Relaxed structures from a DFT study of N on O's site in amorphous In-Ga-Zn oxide (In:Ga:Zn = 3:1:2)

They can include metastable forms and reference structures, such as a clean host or a free molecule. Learned potentials proposed many of the starting structures, and made any amorphous part.

A periodic cell (Ga12In36NO95Zn24, charge +1), relaxed in r2SCAN:
168
Lattice="13.0138 0 0 0 13.0138 0 0 0 13.0138" pbc="T T T"
Zn 7.359 7.432 0.102
O 2.239 0.809 0.225
O 12.129 2.691 0.156
O 3.397 3.266 0.296
In 8.656 4.262 0.346
O 10.831 0.013 0.356
In 5.397 4.298 0.388
O 4.814 9.62 0.357
O 7.649 12.911 0.455
O 1.941 8.08 0.551
Zn 10.379 9.136 0.62
O 4.739 12.921 0.565
In 1.393 10.035 0.945
O 7.05 3.132 1.288
In 1.102 6.316 1.323
Zn 12.064 11.852 1.298
Ga 9.311 12.614 1.252
O 12.414 5.028 1.408
O 9.644 10.776 1.392
Zn 10.817 6.119 1.458
O 4.691 7.189 1.728
O 7.364 8.335 1.778
Zn 2.981 12.946 1.752
Ga 12.376 3.182 1.901
O 12.501 9.989 1.883
Zn 6.257 12.789 1.872
O 9.173 5.226 2.19
O 10.385 7.823 2.213
In 5.43 9.089 2.208
O 2.709 11.1 2.187
In 2.854 3.303 2.32
Zn 8.227 10.089 2.366
O 4.869 4.324 2.481
O 2.473 5.353 2.57
O 6.454 10.996 2.644
O 0.926 2.707 2.651
O 12.635 12.883 2.899
O 9.225 0.244 2.981
O 3.252 1.32 3.103
O 11.081 2.689 3.107
O 0.424 7.103 3.143
Ga 4.685 6.08 3.194
In 8.415 7.234 3.23
O 6.305 1.021 3.381
In 6.463 3.251 3.352
In 12.092 8.623 3.37
Zn 1.116 1.034 3.593
In 9.933 4.246 3.899
O 6.453 6.253 3.904
In 11.045 0.683 4.012
O 4.574 9.367 4.062
O 8.213 9.282 4.166
In 2.89 10.763 4.248
Zn 12.925 11.483 4.346
O 0.846 9.757 4.37
O 8.19 3.187 4.548
In 1.66 6.119 4.47
In 8.046 0.795 4.667
In 4.614 0.887 4.727
O 3.727 6.571 4.712
In 6.338 10.592 4.739
O 1.671 12.44 4.794
O 9.011 6.074 4.855
O 5.051 3.052 4.969
O 11.114 11.677 4.954
O 11.545 4.915 5.1
O 11.034 8.491 5.122
O 4.559 11.85 5.309
O 0.248 1.545 5.433
O 1.592 4.296 5.409
In 9.693 10.241 5.368
O 7.913 11.758 5.505
O 9.861 1.387 5.615
Zn 3.263 3.515 5.646
Zn 7.153 5.885 5.649
In 4.398 8.178 5.883
In 12.751 3.484 6.052
In 10.62 6.623 6.098
Ga 1.043 9.154 6.099
O 3.258 1.566 6.201
O 1.129 7.314 6.222
O 2.867 9.7 6.216
Ga 1.648 0.658 6.31
O 6.569 1.032 6.269
O 6.107 9.373 6.408
Zn 8.667 3.556 6.468
O 6.848 4.394 6.975
In 5.577 2.711 7.085
O 9.286 9.232 7.174
O 7.278 6.889 7.345
O 12.892 9.868 7.266
O 3.923 4.246 7.402
O 9.756 5.098 7.367
Ga 7.515 8.698 7.435
In 3.751 11.345 7.374
In 7.204 12.384 7.439
In 10.329 1.005 7.621
O 1.981 12.423 7.63
O 11.653 2.687 7.734
O 0.113 4.816 7.782
Zn 5.268 5.632 7.846
Ga 0.327 6.651 7.761
O 4.441 7.326 7.757
O 11.645 7.297 7.843
Zn 11.123 9.171 7.997
O 12.225 0.281 8.13
O 8.739 2.501 8.095
O 9.119 12.374 8.061
O 1.479 2.269 8.409
In 0.153 11.551 8.389
O 5.449 12.001 8.401
In 2.117 4.345 8.49
In 8.079 5.422 8.738
O 5.032 1.949 8.936
In 11.108 4.363 8.905
O 1.711 6.457 9.047
Zn 3.165 7.728 9.044
O 7.096 9.514 9.034
O 3.503 9.976 8.998
Ga 12.833 1.785 9.155
N 8.938 3.41 9.31
Zn 3.06 1.744 9.358
O 11.355 10.531 9.456
O 6.07 5.079 9.615
Zn 9.847 11.816 9.773
O 8.968 7.027 9.856
Zn 5.42 0.222 9.985
In 5.327 9.616 10.068
O 10.124 0.758 10.235
Zn 5.175 3.425 10.22
O 3.142 3.706 10.229
O 1.122 11.216 10.158
O 12.015 3.101 10.378
O 11.977 5.862 10.415
Ga 8.678 1.925 10.462
Ga 2.376 9.854 10.545
O 0.934 8.676 10.559
O 7.235 0.746 10.692
O 0.091 0.778 10.748
In 8.257 8.901 10.664
Zn 0.704 6.833 10.814
O 3.547 0.613 10.866
O 3.67 8.376 10.855
Zn 5.95 6.253 11.086
O 8.865 10.832 11.097
In 12.451 10.036 11.174
O 5.65 11.381 11.216
In 10.444 6.976 11.334
O 6.365 8.107 11.406
Zn 7.526 12.033 11.647
In 1.56 12.68 11.649
In 11.374 1.304 11.839
Zn 2.754 4.55 11.89
O 5.474 2.551 12.018
In 12.266 4.424 12.058
O 2.783 10.863 12.142
O 8.921 2.506 12.243
O 4.325 5.761 12.196
O 1.122 5.53 12.255
O 11.639 8.479 12.255
Ga 3.85 1.53 12.52
O 9.041 8.126 12.475
O 10.357 5.323 12.639
O 7.059 5.524 12.714
O 0.174 11.323 12.725
Ga 4.515 11.283 12.681
Zn 7.141 1.699 12.769
In 3.886 7.745 12.85

A periodic cell (Ga12In36NO95Zn24, charge +1), relaxed in HSE06:
168
Lattice="13.0138 0 0 0 13.0138 0 0 0 13.0138" pbc="T T T"
O 12.086 2.711 0.139
Zn 7.351 7.445 0.114
O 2.248 0.791 0.213
O 3.4 3.257 0.32
O 10.845 0.018 0.382
In 5.386 4.295 0.415
In 8.633 4.279 0.358
O 4.793 9.622 0.379
O 7.647 12.916 0.44
O 1.933 8.075 0.565
Zn 10.359 9.119 0.609
O 4.739 12.911 0.576
In 1.393 10.024 0.963
Ga 9.304 12.605 1.228
O 7.031 3.141 1.309
In 1.083 6.308 1.317
Zn 12.068 11.83 1.299
O 12.403 5.029 1.408
O 9.63 10.772 1.368
Zn 10.801 6.11 1.456
O 4.692 7.209 1.739
O 7.365 8.335 1.798
Zn 2.983 12.952 1.757
Ga 12.36 3.183 1.885
O 12.516 9.981 1.905
Zn 6.27 12.781 1.872
O 9.174 5.214 2.194
O 10.386 7.822 2.213
In 5.437 9.097 2.216
O 2.683 11.106 2.197
In 2.834 3.31 2.326
Zn 8.228 10.095 2.373
O 4.874 4.344 2.505
O 2.446 5.343 2.54
O 0.914 2.683 2.599
O 6.456 10.993 2.66
O 12.622 12.882 2.906
O 9.182 0.228 2.96
O 3.246 1.337 3.109
O 11.067 2.676 3.085
O 0.424 7.1 3.138
Ga 4.733 6.104 3.202
In 8.429 7.253 3.248
O 6.297 1.013 3.393
In 6.448 3.225 3.358
In 12.094 8.608 3.372
Zn 1.085 1.053 3.61
In 10.999 0.65 3.949
In 9.923 4.222 3.888
O 6.469 6.316 3.929
O 4.574 9.386 4.059
O 8.23 9.291 4.168
In 2.89 10.767 4.252
Zn 12.923 11.48 4.342
In 1.686 6.131 4.442
O 0.855 9.758 4.38
O 8.181 3.19 4.548
In 8.034 0.784 4.667
In 4.603 0.89 4.722
O 3.733 6.596 4.685
In 6.33 10.6 4.749
O 9.026 6.069 4.845
O 1.676 12.437 4.787
O 11.091 11.649 4.911
O 5.045 3.043 4.971
O 11.518 4.87 5.106
O 11.024 8.464 5.108
O 1.59 4.294 5.328
O 4.555 11.86 5.311
In 9.697 10.221 5.364
O 0.298 1.56 5.46
O 7.89 11.765 5.514
O 9.867 1.343 5.572
Zn 3.246 3.509 5.67
Zn 7.178 5.905 5.662
In 4.398 8.184 5.874
In 12.778 3.489 6.043
In 10.637 6.592 6.083
Ga 1.058 9.158 6.101
O 3.279 1.558 6.211
O 1.15 7.32 6.204
O 2.882 9.707 6.22
Ga 1.681 0.638 6.297
O 6.59 1.062 6.275
O 6.121 9.343 6.381
Zn 8.636 3.578 6.473
O 6.827 4.398 6.981
In 5.561 2.714 7.075
O 9.282 9.27 7.183
O 12.907 9.891 7.254
O 3.902 4.246 7.414
O 9.759 5.111 7.38
O 7.301 6.889 7.359
Ga 7.518 8.698 7.437
In 3.761 11.34 7.388
In 7.216 12.425 7.434
In 10.354 1.017 7.567
O 1.986 12.406 7.618
O 11.675 2.684 7.713
Ga 0.347 6.639 7.73
O 4.42 7.304 7.726
O 0.148 4.808 7.759
O 11.673 7.296 7.797
Zn 5.27 5.624 7.86
Zn 11.141 9.169 7.979
O 8.79 2.516 8.081
O 9.117 12.441 8.075
O 12.206 0.276 8.18
O 1.487 2.284 8.449
In 0.16 11.556 8.395
O 5.461 12.03 8.373
In 2.119 4.347 8.524
In 8.09 5.424 8.749
O 5.037 1.975 8.93
In 11.1 4.333 8.891
O 1.707 6.46 9.039
Zn 3.177 7.724 9.043
O 7.065 9.47 9.042
O 3.527 9.973 9.013
Ga 12.844 1.785 9.166
N 8.959 3.395 9.281
Zn 3.073 1.766 9.384
O 11.378 10.527 9.458
O 6.089 5.093 9.63
Zn 9.867 11.823 9.762
O 8.962 7.025 9.867
Zn 5.426 0.237 9.971
In 5.328 9.599 10.104
Zn 5.182 3.435 10.229
O 3.149 3.73 10.249
O 1.132 11.212 10.153
O 10.123 0.748 10.317
O 12.026 3.101 10.36
O 11.948 5.851 10.402
Ga 8.697 1.935 10.471
Ga 2.385 9.85 10.548
O 0.948 8.673 10.575
O 7.236 0.765 10.684
In 8.247 8.893 10.662
O 0.124 0.788 10.77
Zn 0.683 6.823 10.793
O 3.563 0.616 10.872
O 3.676 8.366 10.866
Zn 5.943 6.243 11.123
O 8.84 10.824 11.05
In 12.466 10.021 11.166
O 5.648 11.364 11.222
In 10.43 6.968 11.334
O 6.366 8.106 11.421
Zn 7.524 12.044 11.621
In 1.572 12.66 11.652
In 11.416 1.273 11.854
Zn 2.749 4.551 11.923
O 5.459 2.563 12.034
In 12.24 4.426 12.038
O 2.792 10.86 12.133
O 8.862 2.56 12.235
O 1.093 5.52 12.249
O 4.316 5.765 12.235
O 11.614 8.482 12.222
Ga 3.85 1.527 12.526
O 9.03 8.12 12.464
O 10.343 5.327 12.636
O 0.185 11.292 12.723
Ga 4.515 11.281 12.683
Zn 7.131 1.711 12.762
O 7.038 5.528 12.751
In 3.872 7.75 12.87

A periodic cell (Ga12In36O96Zn24), relaxed in r2SCAN:
168
Lattice="13.0138 0 0 0 13.0138 0 0 0 13.0138" pbc="T T T"
O 2.23 0.762 0.217
O 12.086 2.633 0.169
O 3.395 3.186 0.213
Zn 7.391 7.344 0.157
In 8.73 4.123 0.269
In 5.454 4.185 0.307
O 10.822 12.938 0.314
O 4.823 9.585 0.378
O 7.646 12.847 0.387
O 4.726 12.873 0.54
O 1.985 8.018 0.553
Zn 10.433 9.061 0.652
In 1.392 9.96 0.967
O 7.109 3.069 1.21
Ga 9.295 12.526 1.198
In 1.139 6.266 1.345
Zn 12.065 11.798 1.302
O 12.46 4.974 1.435
O 9.618 10.691 1.38
Zn 10.831 6.022 1.503
Zn 2.97 12.874 1.731
O 4.701 7.148 1.766
O 7.358 8.243 1.848
Zn 6.272 12.772 1.826
Ga 12.373 3.124 1.909
O 12.466 9.89 1.861
In 2.856 3.202 2.24
O 9.197 5.12 2.203
O 10.399 7.74 2.244
In 5.428 9.066 2.24
O 2.672 11.05 2.218
O 4.818 4.213 2.344
Zn 8.238 10.039 2.431
O 2.487 5.269 2.617
O 0.929 2.648 2.653
O 6.463 10.971 2.662
O 9.213 0.187 2.924
O 12.623 12.809 2.923
O 3.212 1.237 3.093
O 11.093 2.642 3.135
Ga 4.639 5.942 3.157
O 0.467 7.083 3.159
In 8.46 7.16 3.25
O 6.271 1.049 3.278
In 6.496 3.374 3.31
In 12.091 8.576 3.413
Zn 1.109 0.987 3.638
O 6.456 5.781 3.841
In 11.005 0.632 3.976
In 9.899 4.163 3.965
O 4.56 9.352 4.08
O 8.222 9.247 4.216
In 2.871 10.759 4.285
O 0.823 9.734 4.397
O 8.168 3.098 4.545
In 1.661 6.067 4.5
Zn 12.896 11.466 4.451
In 7.992 0.806 4.557
In 4.631 0.893 4.684
O 3.748 6.523 4.703
In 6.334 10.607 4.788
O 5.011 3.099 4.898
O 8.975 6.028 4.891
O 1.627 12.411 4.878
O 11.081 11.677 5.033
O 11.516 4.884 5.13
O 11.026 8.46 5.153
O 4.534 11.835 5.292
O 0.263 1.546 5.46
In 9.643 10.243 5.499
O 7.909 11.804 5.485
O 9.838 1.372 5.6
Zn 3.255 3.529 5.591
O 1.565 4.308 5.561
Zn 7.173 5.559 5.644
In 4.36 8.149 5.888
O 6.425 1.01 6.102
In 12.678 3.433 6.104
Ga 1.056 9.103 6.114
O 3.26 1.582 6.176
In 10.551 6.588 6.15
O 1.13 7.264 6.249
O 2.863 9.689 6.247
Ga 1.648 0.67 6.389
O 6.106 9.272 6.378
Zn 8.708 3.107 6.72
In 5.508 2.674 7.033
O 7.011 4.14 7.039
O 9.268 8.935 7.145
O 7.123 6.711 7.318
O 12.895 9.803 7.277
O 3.966 4.274 7.377
O 9.742 4.925 7.392
Ga 7.462 8.535 7.418
In 3.867 11.362 7.385
In 10.42 0.709 7.524
In 7.403 12.683 7.471
O 2.087 12.423 7.686
O 11.528 2.574 7.779
O 0.049 4.734 7.824
Ga 0.3 6.569 7.764
O 4.37 7.353 7.794
O 9.327 11.934 7.846
Zn 5.266 5.684 7.886
O 11.625 7.222 7.868
O 12.382 0.212 8.007
O 8.436 1.62 8.042
Zn 11.114 9.1 8.022
O 5.624 12.019 8.331
O 1.434 2.203 8.39
In 2.112 4.274 8.421
In 0.247 11.472 8.382
In 8.093 5.34 8.742
O 4.977 1.897 8.889
In 11.085 4.314 8.965
O 7.073 9.306 9.038
O 3.552 10.051 9.044
O 1.678 6.36 9.05
Zn 3.1 7.646 9.108
Ga 12.778 1.708 9.172
Zn 3.02 1.656 9.333
O 11.399 10.441 9.459
O 6.079 5.02 9.603
Zn 9.873 11.712 9.707
O 9.071 3.758 9.76
O 8.967 6.992 9.846
Zn 5.431 0.181 9.926
O 10.15 0.697 10.04
Ga 8.691 1.913 9.99
In 5.338 9.544 10.065
Zn 5.138 3.371 10.166
O 3.118 3.659 10.18
O 1.119 11.176 10.19
O 12.023 3.061 10.392
O 11.987 5.818 10.447
O 0.984 8.627 10.53
O 7.27 0.734 10.589
Ga 2.41 9.848 10.56
In 8.252 8.832 10.691
O 3.528 0.542 10.839
O 12.968 0.692 10.762
Zn 0.69 6.793 10.834
O 3.68 8.341 10.855
O 8.852 10.781 11.036
Zn 6.026 6.182 11.094
In 12.473 9.96 11.179
O 5.658 11.329 11.194
In 10.423 6.896 11.346
O 6.359 8.041 11.48
Zn 7.531 12.009 11.567
In 1.479 12.661 11.669
In 11.16 1.333 11.817
Zn 2.775 4.513 11.848
O 5.495 2.47 11.946
O 9.062 2.354 12.115
In 12.297 4.367 12.077
O 4.361 5.702 12.183
O 11.658 8.396 12.245
O 2.779 10.828 12.165
O 1.147 5.484 12.269
Ga 3.859 1.448 12.481
O 9.053 8.073 12.503
Zn 7.256 1.636 12.56
O 10.4 5.271 12.678
O 7.124 5.449 12.688
O 0.177 11.242 12.746
Ga 4.522 11.235 12.659
In 3.949 7.691 12.85

A periodic cell (Ga12In36NO95Zn24, net moment 1 μB), relaxed in r2SCAN:
168
Lattice="13.0138 0 0 0 13.0138 0 0 0 13.0138" pbc="T T T"
O 2.139 0.763 0.105
O 12.262 2.769 0.053
In 8.608 4.309 0.308
O 10.777 0.113 0.397
O 3.365 3.173 0.361
In 5.355 4.233 0.419
O 4.754 9.628 0.442
O 7.582 12.958 0.47
O 1.99 8.119 0.566
O 4.657 12.896 0.554
Zn 10.233 9.066 0.711
In 1.357 10.035 0.943
O 6.987 3.071 1.24
Zn 12.064 11.888 1.221
Ga 9.245 12.608 1.225
In 1.113 6.399 1.315
O 9.569 10.774 1.345
O 12.435 5.097 1.378
Zn 10.786 6.113 1.508
O 7.381 8.338 1.725
Zn 2.828 12.903 1.667
Ga 12.372 3.273 1.829
O 4.648 7.165 1.781
Zn 6.148 12.729 1.861
O 12.544 10.136 2.124
O 9.078 5.267 2.162
In 2.74 3.273 2.332
O 10.325 7.824 2.299
In 5.434 9.037 2.251
O 2.617 11.094 2.265
Zn 8.201 10.088 2.406
O 4.823 4.292 2.571
O 2.42 5.327 2.555
O 0.807 2.689 2.717
O 10.831 2.801 2.702
O 6.437 10.959 2.681
O 12.64 12.903 2.806
O 9.223 0.197 2.98
O 3.173 1.268 2.98
O 0.382 7.101 3.147
Ga 4.642 6.065 3.239
In 8.338 7.201 3.21
In 6.281 3.013 3.295
O 6.153 0.856 3.438
In 12.041 8.583 3.453
In 11.06 0.952 3.674
Zn 1.127 1.077 3.826
In 9.692 4.12 3.884
O 6.326 6.533 4.026
O 4.576 9.335 4.12
Zn 12.845 11.419 4.118
O 8.197 9.252 4.194
O 8.01 2.999 4.329
In 2.833 10.66 4.312
In 1.581 6.033 4.444
O 0.75 9.674 4.506
In 8.026 0.807 4.639
In 4.337 0.803 4.704
O 3.636 6.493 4.742
O 8.921 5.945 4.772
In 6.359 10.587 4.789
O 1.548 12.264 4.87
O 11.423 4.734 4.999
O 12.583 1.458 5.141
O 4.934 2.808 5.119
O 11.129 11.678 5.119
O 10.941 8.37 5.224
O 1.441 4.216 5.35
O 4.566 11.805 5.308
In 9.686 10.171 5.427
O 8.002 11.711 5.493
O 9.831 1.496 5.587
O 2.52 1.574 5.612
Zn 7.133 5.872 5.64
Zn 3.125 3.43 5.775
In 4.421 8.077 5.861
In 12.652 3.369 6.03
In 10.48 6.357 6.057
O 1.091 7.218 6.194
Ga 1.018 9.064 6.197
O 2.859 9.616 6.299
O 6.829 0.976 6.385
Ga 1.636 0.232 6.487
O 6.09 9.374 6.521
In 11.203 0.241 6.627
O 6.566 4.561 6.932
In 5.865 2.63 7.095
Zn 9.629 2.666 7.242
O 7.877 6.864 7.213
O 9.852 4.636 7.346
O 9.236 9.47 7.357
In 4.193 11.121 7.433
O 0.074 12.819 7.391
O 3.692 4.117 7.475
Ga 7.548 8.627 7.476
O 12.863 9.514 7.525
In 7.619 12.406 7.485
O 11.582 2.184 7.701
Ga 0.366 6.509 7.709
O 4.585 7.237 7.743
O 2.915 12.711 7.692
O 0.068 4.658 7.809
O 11.568 6.901 7.79
Zn 5.018 5.422 7.898
O 9.611 12.557 7.878
Zn 11.024 8.808 8.061
O 5.903 11.851 8.446
O 1.393 2.167 8.471
In 7.969 5.036 8.506
O 8.199 2.8 8.631
In 0.235 11.213 8.612
In 2.018 4.19 8.686
O 4.949 1.85 8.78
Zn 3.014 1.189 9.011
In 11.176 4.904 9.032
O 1.711 6.466 9.012
Zn 3.24 7.702 8.972
O 3.762 9.8 9.029
Ga 12.711 1.965 9.217
O 7.155 8.993 9.25
O 5.995 4.888 9.598
Zn 10.078 12.252 9.739
Zn 5.417 0.165 9.87
O 11.658 11.205 9.86
O 1.746 11.459 9.889
N 9.34 5.745 9.958
O 10.623 8.684 9.972
O 10.115 1.093 10.246
Ga 8.502 1.959 10.241
Zn 4.968 3.251 10.159
O 11.989 3.365 10.274
In 5.411 9.374 10.282
O 3.046 3.647 10.368
O 0.814 8.917 10.525
In 8.743 9.365 10.469
O 7.146 0.743 10.644
O 12.915 0.783 10.643
O 12.196 6.103 10.563
Ga 2.421 9.867 10.579
O 3.601 0.544 10.806
Zn 0.895 7.028 10.859
O 3.413 8.244 10.88
O 8.938 11.289 10.979
Zn 5.926 6.019 11.091
In 12.11 9.823 11.303
O 5.652 11.237 11.275
In 10.43 7.02 11.356
O 5.959 7.866 11.64
In 1.438 12.655 11.554
Zn 7.399 12.095 11.674
In 11.291 1.419 11.88
O 5.386 2.522 11.985
O 8.696 2.715 11.963
Zn 2.721 4.509 12
In 12.325 4.583 12.066
O 2.711 10.834 12.221
O 1.202 5.637 12.294
O 4.292 5.655 12.278
O 8.928 8.296 12.267
Ga 3.786 1.485 12.444
Zn 7.083 1.734 12.676
O 10.366 5.354 12.694
O 11.668 8.325 12.66
O 0.092 11.243 12.66
Ga 4.453 11.255 12.697
O 7.016 5.537 12.76
In 3.968 7.691 12.841
Zn 7.323 7.501 13

A periodic cell (Ga12In36NO95Zn24, net moment 1 μB), relaxed in HSE06:
168
Lattice="13.0138 0 0 0 13.0138 0 0 0 13.0138" pbc="T T T"
O 12.21 2.797 0.039
O 2.158 0.747 0.075
In 8.59 4.331 0.313
O 10.796 0.089 0.428
O 3.363 3.163 0.36
In 5.34 4.228 0.428
O 4.728 9.622 0.468
O 7.597 12.968 0.483
O 1.986 8.104 0.565
O 4.664 12.877 0.558
Zn 10.221 9.066 0.712
In 1.366 10.018 0.941
O 6.965 3.086 1.247
Ga 9.251 12.605 1.244
In 1.108 6.386 1.31
Zn 12.071 11.848 1.253
O 12.422 5.106 1.373
O 9.555 10.773 1.36
Zn 10.771 6.116 1.497
Zn 2.844 12.894 1.647
O 7.372 8.329 1.744
Ga 12.357 3.289 1.815
O 4.643 7.171 1.791
Zn 6.16 12.719 1.867
O 12.551 10.08 2.09
O 9.074 5.265 2.166
In 2.715 3.263 2.312
O 10.321 7.824 2.3
In 5.429 9.034 2.26
O 2.595 11.09 2.268
Zn 8.189 10.078 2.419
O 2.391 5.297 2.535
O 4.815 4.286 2.581
O 0.793 2.654 2.659
O 10.831 2.812 2.707
O 6.429 10.948 2.699
O 12.605 12.872 2.849
O 9.234 0.205 2.994
O 3.152 1.267 2.969
O 0.401 7.097 3.146
Ga 4.687 6.064 3.239
In 8.345 7.2 3.221
In 6.27 2.998 3.288
O 6.148 0.854 3.447
In 12.057 8.569 3.439
In 11.059 0.98 3.677
Zn 1.108 1.074 3.82
In 9.676 4.12 3.876
O 6.363 6.492 4.014
O 4.573 9.343 4.122
O 8.201 9.245 4.204
Zn 12.83 11.429 4.192
O 8.005 2.994 4.298
In 2.828 10.659 4.307
In 1.613 6.033 4.425
O 0.741 9.682 4.51
In 8.035 0.815 4.64
In 4.306 0.795 4.676
O 3.653 6.515 4.711
O 8.944 5.956 4.782
In 6.349 10.592 4.798
O 1.56 12.257 4.87
O 11.416 4.699 4.986
O 12.581 1.465 5.137
O 4.923 2.774 5.119
O 10.957 8.348 5.199
O 11.114 11.639 5.179
O 1.434 4.21 5.299
O 4.561 11.816 5.307
In 9.681 10.139 5.431
O 7.987 11.707 5.496
O 9.845 1.492 5.582
O 2.511 1.56 5.611
Zn 7.153 5.856 5.651
Zn 3.103 3.415 5.789
In 4.394 8.095 5.863
In 12.663 3.366 6.018
In 10.54 6.335 6.018
O 1.111 7.22 6.178
Ga 1.016 9.064 6.194
O 2.854 9.628 6.291
O 6.921 1.022 6.414
Ga 1.64 0.213 6.484
O 6.075 9.375 6.516
In 11.195 0.237 6.632
O 6.574 4.524 6.935
In 5.852 2.618 7.063
Zn 9.653 2.678 7.26
O 9.868 4.659 7.34
O 7.763 6.85 7.255
O 9.227 9.418 7.334
In 4.199 11.133 7.442
O 0.072 12.788 7.362
O 3.666 4.148 7.463
Ga 7.521 8.621 7.486
O 12.876 9.512 7.532
In 7.637 12.413 7.474
O 11.598 2.168 7.699
Ga 0.392 6.498 7.685
O 4.542 7.225 7.716
O 2.916 12.706 7.69
O 0.089 4.654 7.78
O 11.596 6.891 7.757
Zn 5.035 5.421 7.885
O 9.615 12.561 7.895
Zn 11.026 8.782 8.057
O 5.91 11.893 8.416
O 1.396 2.176 8.489
In 7.97 5.032 8.51
In 0.221 11.214 8.611
O 8.27 2.835 8.681
In 2.019 4.192 8.69
O 4.95 1.88 8.756
Zn 3.016 1.19 9.005
In 11.178 4.94 9.017
O 1.702 6.462 9.012
Zn 3.241 7.695 8.983
O 3.782 9.812 9.036
Ga 12.714 1.994 9.229
O 7.154 9.033 9.255
O 5.999 4.906 9.597
Zn 5.447 0.21 9.845
Zn 10.084 12.262 9.757
N 9.345 5.774 9.934
O 11.683 11.229 9.893
O 1.73 11.451 9.885
O 10.614 8.702 9.963
Zn 4.967 3.269 10.151
O 12.009 3.415 10.239
O 10.132 1.096 10.314
Ga 8.532 1.98 10.278
In 5.414 9.371 10.296
O 3.049 3.677 10.364
O 0.826 8.917 10.538
In 8.745 9.379 10.465
O 12.171 6.122 10.564
Ga 2.428 9.869 10.572
O 7.163 0.764 10.654
O 12.945 0.813 10.659
O 3.631 0.55 10.788
Zn 0.879 7.021 10.852
O 3.426 8.252 10.88
O 8.931 11.29 10.974
Zn 5.918 6.012 11.112
In 10.412 7.037 11.345
In 12.128 9.825 11.301
O 5.676 11.205 11.299
In 1.441 12.634 11.55
O 5.945 7.867 11.645
Zn 7.404 12.111 11.676
In 11.339 1.361 11.917
O 5.376 2.531 11.986
O 8.663 2.752 11.983
Zn 2.715 4.511 12.008
In 12.29 4.596 12.049
O 8.911 8.304 12.25
O 2.725 10.832 12.206
O 1.174 5.62 12.293
O 4.283 5.657 12.305
Ga 3.791 1.483 12.424
O 11.638 8.345 12.632
Zn 7.079 1.749 12.684
O 10.344 5.376 12.685
O 0.114 11.237 12.669
Ga 4.462 11.243 12.695
O 6.998 5.542 12.781
In 3.965 7.694 12.847
Zn 7.312 7.515 13.002
